Relaxed structures: P4/mmm SrNb4O6(001) on I4/mmm NbPd3(001)

4 cells of SrNb4O6(001) on 5 of NbPd3(001), with [010] along [120]; the film is strained by +4.7% and +4.7% in the plane and −2.5% along its normal. The learned potential PET-MAD placed the film on the substrate, for up to three pairs of terminations. DFT then relaxed up to 6 Å on each side of the interface, with the rest of the substrate held and the rest of the film rigid, and the same atoms of each slab alone.

The interface (47 Nb, 48 O, 45 Pd and 8 Sr atoms), relaxed in r2SCAN+rVV10:
148
Lattice="3.8963 7.7926 0 -7.7926 3.8963 0 0 0 40.32" pbc="T T F"
Pd -3.895 1.951 7.131
Pd 0.002 1.951 7.131
Pd -5.843 3.899 7.131
Pd -1.946 3.899 7.131
Pd 1.95 3.899 7.131
Pd -3.895 5.847 7.131
Pd 0.002 5.847 7.131
Pd -1.946 7.795 7.131
Pd 1.95 7.795 7.131
Pd -3.895 9.743 7.131
Pd -1.95 1.95 8.999
Nb -7.79 3.9 8.979
Nb -3.893 3.9 8.979
Nb 0.003 3.9 8.979
Pd -5.846 5.847 8.999
Pd -1.95 5.847 8.999
Pd 1.947 5.847 8.999
Nb -3.893 7.796 8.979
Nb 0.003 7.796 8.979
Pd -1.95 9.743 8.999
Pd -3.894 1.948 11.007
Pd 0.002 1.948 11.007
Pd -5.843 3.897 11.006
Pd -1.947 3.897 11.006
Pd -3.894 5.845 11.007
Pd 0.002 5.845 11.007
Pd -5.843 7.793 11.006
Pd -1.947 7.793 11.006
Pd 1.95 7.793 11.006
Pd -3.894 9.741 11.007
Nb -1.962 1.942 12.968
Pd -3.888 3.895 12.98
Pd 0.003 3.902 12.981
Nb -1.947 5.845 13.005
Nb 1.956 5.83 12.968
Nb -5.851 5.861 12.967
Pd -3.897 7.787 12.979
Pd -0.004 7.795 12.98
Nb -1.93 9.749 12.966
Pd -7.791 3.896 13.056
Pd -3.893 1.95 15.046
Pd 0.016 2.038 14.986
Pd -1.966 3.849 14.957
Pd -5.752 3.883 14.985
Pd 1.948 3.897 15.046
Pd 0.048 5.826 14.954
Pd -3.943 5.865 14.955
Pd -1.928 7.841 14.952
Pd 1.86 7.811 14.986
Pd -3.912 9.65 14.985
Nb -3.895 11.687 16.501
Pd -1.947 5.849 16.713
Pd -2.053 9.738 17.047
Pd -1.827 1.958 17.062
Nb -3.725 3.933 17.086
Nb -0.031 4.074 17.089
Pd -5.838 5.734 17.057
Pd 1.942 5.961 17.052
Nb -3.864 7.622 17.084
Nb -0.176 7.765 17.086
O -3.121 3.984 19.127
O -0.085 4.685 19.128
O -3.816 7.027 19.127
O -0.778 7.714 19.128
Nb -0.008 0.017 19.244
Nb -3.91 1.957 19.214
Nb 1.943 3.907 19.213
O -1.953 1.015 19.308
O -5.856 2.933 19.307
O -6.804 5.844 19.307
Nb -1.954 5.852 19.305
O 2.904 5.851 19.307
Nb -2.931 3.947 21.223
Nb -0.033 4.869 21.223
Nb -3.864 6.83 21.223
Nb -0.971 7.778 21.222
Nb -1.897 0.979 21.268
O -0.992 2.936 21.313
O -4.872 4.891 21.31
Nb -6.817 5.817 21.268
Nb 2.916 5.916 21.265
O 0.965 6.818 21.309
O -2.92 8.772 21.311
Nb -1.996 10.711 21.266
O -2.936 3.904 23.325
Nb 1.932 3.899 23.32
O -0.017 4.88 23.325
Nb -1.962 5.85 23.305
O -3.893 6.852 23.325
O -0.966 7.781 23.325
Nb 3.881 7.798 23.32
Nb -0.019 9.749 23.32
O -1.953 1.004 23.371
O -5.855 2.951 23.372
O -6.819 5.836 23.372
O -4.869 9.736 23.37
Nb 0.966 1.997 25.426
O -0.995 2.924 25.389
Nb -2.93 3.945 25.426
O -4.891 4.872 25.389
Nb 0.009 4.853 25.425
Nb 2.915 5.894 25.426
Nb -3.887 6.801 25.425
O 0.953 6.82 25.389
Nb -0.982 7.842 25.426
Nb 1.957 8.749 25.425
O -2.943 8.768 25.389
Nb -1.939 10.697 25.425
Nb 1.917 3.893 27.308
Nb -1.979 5.841 27.308
Nb 3.865 7.789 27.308
Nb -0.031 9.737 27.308
O -1.971 0.994 27.532
O 0.963 1.931 27.529
O -5.867 2.942 27.532
O -2.933 3.88 27.529
O -0.023 4.89 27.532
O 2.911 5.828 27.529
O -3.919 6.838 27.532
O -0.985 7.776 27.529
Sr -0.93 2.92 29.027
Sr -4.827 4.868 29.027
Sr 1.018 6.816 29.027
Sr -2.878 8.764 29.027
O 1.803 3.896 29.392
O -2.094 5.845 29.392
O 3.751 7.793 29.392
O -0.146 9.741 29.392
Nb 0.074 0.26 31.275
O -1.921 1.29 31.303
O 0.92 2.03 31.251
Nb -3.823 2.209 31.275
O -5.817 3.238 31.303
O -2.976 3.978 31.251
Nb 2.022 4.157 31.275
O 0.027 5.186 31.303
O 2.868 5.927 31.251
Nb -1.875 6.105 31.275
O -3.869 7.134 31.303
O -1.028 7.875 31.251
Sr -0.831 3.337 32.742
Sr -4.728 5.285 32.742
Sr 1.117 7.233 32.742
Sr -2.779 9.181 32.742
O 1.723 3.728 33.116
O -2.173 5.676 33.116
O 3.671 7.624 33.116
O -0.225 9.572 33.116

The strained slab of P4/mmm SrNb4O6(001) alone (32 Nb, 48 O and 8 Sr atoms), relaxed in r2SCAN+rVV10:
88
Lattice="3.8963 7.7926 0 -7.7926 3.8963 0 0 0 28" pbc="T T F"
O -1.95 1.019 7.082
O 0.972 1.989 7.081
O -5.846 2.967 7.082
O -2.925 3.937 7.081
O -0.001 4.916 7.081
O 2.92 5.885 7.081
O -3.898 6.864 7.082
O -0.976 7.833 7.081
Nb -0.004 0.045 7.196
Nb -3.9 1.993 7.193
Nb 1.945 3.941 7.193
Nb -1.952 5.889 7.196
Nb -1.947 1.015 9.074
Nb 0.974 1.998 9.073
Nb -5.841 2.962 9.074
Nb -2.924 3.944 9.073
Nb 0.003 4.91 9.074
Nb 2.921 5.892 9.073
Nb -3.895 6.859 9.074
Nb -0.974 7.843 9.073
O -0.978 2.965 9.183
O -4.874 4.913 9.183
O 0.971 6.861 9.183
O -2.926 8.809 9.184
Nb -0.022 0.035 11.218
O -1.959 1.03 11.212
Nb -3.918 1.983 11.215
O 0.971 1.975 11.211
O -5.855 2.978 11.212
O -2.925 3.923 11.212
Nb 1.926 3.931 11.215
O -0.01 4.926 11.212
Nb -1.969 5.879 11.218
O 2.919 5.871 11.212
O -3.907 6.874 11.212
O -0.977 7.819 11.211
O -0.997 2.954 13.241
O -4.893 4.903 13.241
O 0.951 6.851 13.241
O -2.945 8.799 13.241
Nb -1.941 0.987 13.277
Nb 0.964 2.028 13.278
Nb -5.838 2.935 13.277
Nb -2.932 3.976 13.278
Nb 0.007 4.883 13.277
Nb 2.912 5.924 13.278
Nb -3.889 6.831 13.277
Nb -0.984 7.872 13.278
Nb -0.033 0.027 15.16
Nb -3.93 1.975 15.16
Nb 1.915 3.924 15.16
Nb -1.981 5.872 15.16
O -1.973 1.024 15.384
O 0.961 1.962 15.381
O -5.869 2.972 15.384
O -2.935 3.91 15.381
O -0.025 4.921 15.384
O 2.909 5.858 15.381
O -3.921 6.869 15.384
O -0.987 7.807 15.381
Sr -0.932 2.95 16.879
Sr -4.829 4.899 16.879
Sr 1.016 6.847 16.879
Sr -2.881 8.795 16.879
O 1.801 3.927 17.244
O -2.096 5.875 17.244
O 3.749 7.824 17.244
O -0.148 9.772 17.244
Nb 0.072 0.291 19.127
O 0.918 2.061 19.103
Nb -3.825 2.239 19.127
O -2.978 4.009 19.103
Nb 2.02 4.188 19.127
O 2.866 5.957 19.103
Nb -1.877 6.136 19.127
O -1.03 7.906 19.103
O -1.923 1.32 19.155
O -5.819 3.268 19.155
O 0.025 5.217 19.155
O -3.871 7.165 19.155
Sr -0.833 3.368 20.593
Sr -4.73 5.316 20.593
Sr 1.115 7.264 20.593
Sr -2.782 9.212 20.593
O 1.721 3.758 20.968
O -2.175 5.707 20.968
O 3.669 7.655 20.968
O -0.227 9.603 20.968

The interface (47 Nb, 48 O, 45 Pd and 8 Sr atoms), relaxed in r2SCAN+rVV10:
148
Lattice="3.8963 7.7926 0 -7.7926 3.8963 0 0 0 40.32" pbc="T T F"
Pd -0.002 0.004 6.854
Nb -1.948 1.952 6.913
Pd -3.898 3.9 6.854
Pd -0.002 3.9 6.854
Nb -5.844 5.848 6.913
Nb -1.948 5.848 6.913
Nb 1.949 5.848 6.913
Pd -3.898 7.797 6.854
Pd -0.002 7.797 6.854
Nb -1.948 9.745 6.913
Pd -3.895 1.949 8.829
Pd 0.002 1.949 8.829
Pd -5.843 3.897 8.828
Pd -1.947 3.897 8.828
Pd 1.949 3.897 8.828
Pd -3.895 5.846 8.829
Pd 0.002 5.846 8.829
Pd -1.947 7.793 8.828
Pd 1.949 7.793 8.828
Pd -3.895 9.742 8.829
Pd -1.948 1.95 10.831
Pd -5.844 5.846 10.831
Pd -1.948 5.846 10.831
Pd 1.948 5.846 10.831
Pd -1.948 9.742 10.831
Nb -0.004 0.002 10.867
Nb -3.9 3.898 10.867
Nb -0.004 3.898 10.867
Nb -3.9 7.795 10.867
Nb -0.004 7.795 10.867
Pd -3.898 1.949 12.836
Pd 0.002 1.945 12.839
Pd -5.846 3.893 12.84
Pd -1.948 3.894 12.831
Pd 1.947 3.896 12.837
Pd -3.896 5.841 12.832
Pd 0.001 5.842 12.828
Pd -1.952 7.789 12.829
Pd 1.95 7.796 12.834
Pd -3.902 9.741 12.835
Nb -1.94 1.949 14.836
Nb -5.841 5.821 14.81
Nb 1.962 5.854 14.843
Nb -1.968 9.744 14.828
Pd -3.877 3.904 14.88
Pd -0.016 3.904 14.869
Nb -1.954 5.83 14.865
Pd -3.891 7.786 14.868
Pd 0 7.772 14.851
Pd 3.886 7.777 14.9
Pd 0.006 1.954 16.714
Pd -5.833 3.873 16.725
Pd 0.011 5.846 16.734
Pd -5.849 7.762 16.671
Pd -1.944 7.801 16.716
Pd 1.928 7.81 16.749
Pd -0.011 9.715 16.674
Pd -1.941 3.888 16.79
Pd -3.891 5.847 16.753
Pd -3.909 9.719 16.781
Sr 0.012 0.292 19.441
Sr -1.915 6.171 19.391
Sr -4.058 2.967 19.466
Sr 1.74 4.796 19.463
O -1.721 3.66 19.665
O -5.496 5.024 19.671
O 0.405 6.879 19.714
O -3.754 9.49 19.68
O -2.911 1.664 21.312
O -1.743 7.824 21.312
O 0.218 1.979 21.35
Nb -1.063 3.349 21.387
O -3.305 5.096 21.447
Nb -5.084 5.639 21.381
O -4.866 7.502 21.357
Nb 0.785 7.587 21.388
Nb -3.017 9.2 21.371
O 0.063 4.814 21.531
O 2.564 7.079 21.516
O -1.902 10.685 21.458
O -1.708 3.37 23.177
O -5.55 5.23 23.178
O 0.271 7.212 23.177
O -3.615 9.216 23.175
Sr -0.243 0.487 23.508
Sr -4.195 2.578 23.492
Sr 1.66 4.518 23.513
Sr -2.191 6.327 23.479
O -2.377 1.46 25.078
O 0.537 2.469 25.076
O -6.274 3.408 25.078
O -3.359 4.417 25.076
O -0.429 5.357 25.078
O 2.485 6.365 25.076
O -4.325 7.305 25.078
O -1.411 8.313 25.076
Nb -1.421 3.42 25.297
Nb -5.317 5.369 25.297
Nb 0.528 7.317 25.297
Nb -3.369 9.265 25.297
O -0.437 0.501 27.237
Nb -2.369 1.522 27.182
O -4.333 2.45 27.237
Nb 0.566 2.431 27.183
Nb -6.266 3.47 27.182
Nb -3.33 4.379 27.183
O 1.511 4.398 27.237
Nb -0.421 5.419 27.182
O -2.385 6.346 27.237
Nb 2.514 6.327 27.183
Nb -4.318 7.367 27.182
Nb -1.382 8.276 27.183
O -2.373 1.463 29.269
O 0.54 2.466 29.27
O -6.269 3.412 29.269
Nb -1.42 3.42 29.276
O -3.356 4.415 29.27
Nb -5.317 5.369 29.276
O -0.425 5.36 29.269
O 2.489 6.363 29.27
O -4.321 7.308 29.269
Nb 0.528 7.317 29.276
O -1.408 8.311 29.27
Nb -3.369 9.265 29.276
O -0.429 0.502 31.305
O -4.325 2.45 31.305
O 1.519 4.399 31.305
O -2.377 6.347 31.305
Nb -2.378 1.502 31.426
Nb 0.565 2.43 31.425
Nb -6.274 3.45 31.426
Nb -3.331 4.378 31.425
Nb -0.43 5.399 31.426
Nb 2.514 6.326 31.425
Nb -4.326 7.347 31.426
Nb -1.383 8.275 31.425
Nb -1.407 3.43 33.303
Nb -5.304 5.378 33.303
Nb 0.541 7.326 33.303
Nb -3.355 9.274 33.303
O -2.377 1.479 33.428
O 0.548 2.453 33.427
O -6.274 3.427 33.428
O -3.348 4.401 33.427
O -0.429 5.375 33.428
O 2.496 6.349 33.427
O -4.325 7.323 33.428
O -1.4 8.297 33.427

The strained slab of P4/mmm SrNb4O6(001) alone (32 Nb, 48 O and 8 Sr atoms), relaxed in r2SCAN+rVV10:
88
Lattice="3.8963 7.7926 0 -7.7926 3.8963 0 0 0 26.88" pbc="T T F"
O -1.459 2.967 6.452
O -5.604 5.667 6.452
O 0.24 7.614 6.452
O -3.407 8.813 6.452
Sr -0.165 0.838 6.824
Sr -3.901 2.3 6.824
Sr 1.944 4.249 6.824
Sr -2.114 6.683 6.824
O -6.094 3.369 8.053
O -3.228 4.512 8.053
O -0.249 5.316 8.052
O 2.616 6.46 8.054
Nb -1.17 3.559 8.25
Nb -5.019 5.366 8.25
Nb -3.118 9.403 8.25
Nb 0.825 7.315 8.25
O -2.224 1.327 8.453
O 0.591 2.622 8.452
O -4.171 7.173 8.452
O -1.356 8.467 8.452
O -1.557 3.543 10.114
O -5.338 5.146 10.114
O 0.505 7.093 10.114
O -3.504 9.388 10.114
Sr -0.339 0.52 10.487
Sr -4.233 2.459 10.488
Sr 1.612 4.408 10.487
Sr -2.288 6.366 10.487
O -2.356 1.448 12.001
O 0.559 2.456 11.998
O -6.252 3.396 12.001
O -3.338 4.404 11.998
O -0.408 5.344 12.001
O 2.507 6.352 11.998
O -4.304 7.292 12.001
O -1.39 8.3 11.998
Nb -1.399 3.408 12.22
Nb -5.296 5.356 12.22
Nb 0.549 7.304 12.22
Nb -3.347 9.252 12.22
Nb -2.348 1.51 14.105
Nb 0.587 2.418 14.105
Nb -6.245 3.458 14.105
Nb -3.309 4.367 14.105
Nb -0.4 5.406 14.105
Nb 2.535 6.315 14.105
Nb -4.296 7.354 14.105
Nb -1.361 8.263 14.105
O -0.415 0.489 14.16
O -4.312 2.437 14.16
O 1.533 4.385 14.16
O -2.364 6.333 14.16
O -2.352 1.45 16.192
O 0.562 2.454 16.192
O -6.248 3.399 16.192
Nb -1.399 3.408 16.199
O -3.335 4.402 16.192
O -0.404 5.347 16.192
Nb -5.295 5.356 16.199
O 2.51 6.35 16.192
O -4.3 7.295 16.192
Nb 0.549 7.304 16.199
O -1.387 8.298 16.192
Nb -3.347 9.252 16.199
O -0.408 0.489 18.227
O -4.304 2.438 18.227
O 1.54 4.386 18.227
O -2.356 6.334 18.227
Nb -2.357 1.489 18.349
Nb 0.587 2.417 18.348
Nb -6.253 3.438 18.349
Nb -3.31 4.365 18.348
Nb -0.408 5.386 18.349
Nb 2.535 6.314 18.348
Nb -4.305 7.334 18.349
Nb -1.361 8.262 18.348
Nb -1.386 3.417 20.225
Nb -5.282 5.365 20.225
Nb 0.562 7.313 20.225
Nb -3.334 9.261 20.225
O 0.569 2.44 20.35
O -3.327 4.388 20.35
O 2.518 6.336 20.35
O -1.379 8.284 20.35
O -2.356 1.466 20.351
O -6.252 3.414 20.351
O -0.408 5.362 20.351
O -4.304 7.31 20.351

The interface (47 Nb, 48 O, 45 Pd and 8 Sr atoms), relaxed in r2SCAN+rVV10:
148
Lattice="3.8963 7.7926 0 -7.7926 3.8963 0 0 0 40.32" pbc="T T F"
Pd -3.895 1.951 6.877
Pd 0.002 1.951 6.877
Pd -5.843 3.899 6.877
Pd -1.946 3.899 6.877
Pd 1.95 3.899 6.877
Pd -3.895 5.847 6.877
Pd 0.002 5.847 6.877
Pd -1.946 7.795 6.877
Pd 1.95 7.795 6.877
Pd -3.895 9.743 6.877
Pd -1.95 1.95 8.745
Nb -7.79 3.9 8.725
Nb -3.893 3.9 8.725
Nb 0.003 3.9 8.725
Pd -5.846 5.847 8.745
Pd -1.95 5.847 8.745
Pd 1.947 5.847 8.745
Nb -3.893 7.796 8.725
Nb 0.003 7.796 8.725
Pd -1.95 9.743 8.745
Pd -3.894 1.948 10.752
Pd 0.002 1.948 10.752
Pd -5.843 3.897 10.752
Pd -1.947 3.897 10.752
Pd -3.894 5.845 10.752
Pd 0.002 5.845 10.752
Pd -5.843 7.793 10.752
Pd -1.947 7.793 10.752
Pd 1.95 7.793 10.752
Pd -3.894 9.741 10.752
Nb -1.922 1.921 12.732
Pd -3.906 3.872 12.739
Pd 0.004 3.915 12.745
Nb -5.875 5.817 12.692
Nb -1.936 5.869 12.686
Nb 1.951 5.875 12.748
Pd -3.91 7.803 12.732
Pd 0.03 7.784 12.749
Nb -1.946 9.721 12.735
Pd -3.905 11.666 12.743
Pd -0.01 1.925 14.717
Pd -5.895 3.857 14.746
Pd -1.936 3.936 14.701
Pd 1.928 3.861 14.715
Pd -3.928 5.838 14.688
Pd -1.941 7.778 14.706
Pd 0.042 9.678 14.732
Pd -0.003 5.903 14.768
Pd 1.991 7.789 14.821
Pd -3.88 9.728 14.769
Nb -3.91 3.876 16.407
Nb -0.018 3.947 16.513
Nb -3.946 7.695 16.512
Pd 1.945 5.8 16.699
Pd -1.902 2.056 16.781
Pd -6.061 5.754 16.848
Pd -1.807 9.589 16.782
Pd -1.97 5.966 16.851
Nb 0.29 7.885 17.157
Nb -3.697 11.242 17.224
O 0.337 7.862 19.283
O -3.824 11.077 19.271
Sr -3.773 3.828 19.533
Sr -2.185 8.18 19.463
Sr -0.355 2.079 19.558
Sr 1.766 5.657 19.57
O -1.336 4.454 19.897
O -6.042 7.071 19.954
O -2.499 2.223 20.912
O -1.567 10.234 20.944
O -4.036 8.603 21.178
O -3.597 5.62 21.287
Nb 0.691 8.382 21.278
Nb -3.288 10.916 21.282
Nb -4.948 6.949 21.388
O -6.866 4.929 21.538
Nb -1.19 5.28 21.506
O -1.144 7.229 21.503
O 2.259 7.353 21.467
O 0.61 5.043 21.731
O -1.726 4.453 23.105
O 0.401 8.738 23.131
O -3.374 10.503 23.143
O -5.504 6.922 23.161
Sr -4.198 3.849 23.525
Sr -0.347 2.022 23.599
Sr -2.298 8.012 23.611
Sr 1.718 5.882 23.68
O -2.345 2.913 25.07
O 0.57 3.921 25.068
O -6.241 4.861 25.07
O -3.327 5.87 25.068
O -0.397 6.809 25.07
O 2.518 7.818 25.068
O -4.293 8.758 25.07
O -1.379 9.766 25.068
Nb -1.388 4.873 25.29
Nb -5.284 6.822 25.29
Nb 0.56 8.77 25.29
Nb -3.336 10.718 25.29
O -0.404 1.954 27.23
Nb -2.337 2.975 27.175
O -4.301 3.902 27.23
Nb 0.599 3.884 27.175
Nb -6.233 4.923 27.175
Nb -3.298 5.832 27.175
O 1.544 5.851 27.23
Nb -0.389 6.872 27.175
O -2.352 7.799 27.23
Nb 2.547 7.78 27.175
Nb -4.285 8.82 27.175
Nb -1.35 9.728 27.175
O -2.341 2.916 29.262
O 0.573 3.919 29.262
O -6.237 4.864 29.262
Nb -1.388 4.873 29.269
O -3.324 5.867 29.262
Nb -5.284 6.821 29.269
O -0.392 6.812 29.262
O 2.521 7.816 29.262
O -4.289 8.761 29.262
Nb 0.56 8.769 29.269
O -1.375 9.764 29.262
Nb -3.336 10.718 29.269
O -0.397 1.955 31.297
O -4.293 3.903 31.297
O 1.552 5.851 31.297
O -2.345 7.8 31.297
Nb -2.345 2.955 31.419
Nb 0.598 3.883 31.418
Nb -6.242 4.903 31.419
Nb -3.298 5.831 31.418
Nb -0.397 6.851 31.419
Nb 2.546 7.779 31.418
Nb -4.294 8.8 31.419
Nb -1.35 9.727 31.418
Nb -1.375 4.883 33.295
Nb -5.271 6.831 33.295
Nb 0.573 8.779 33.295
Nb -3.323 10.727 33.295
O -2.345 2.932 33.421
O 0.581 3.905 33.42
O -6.241 4.88 33.421
O -3.316 5.854 33.42
O -0.397 6.828 33.421
O 2.529 7.802 33.42
O -4.293 8.776 33.421
O -1.367 9.75 33.42
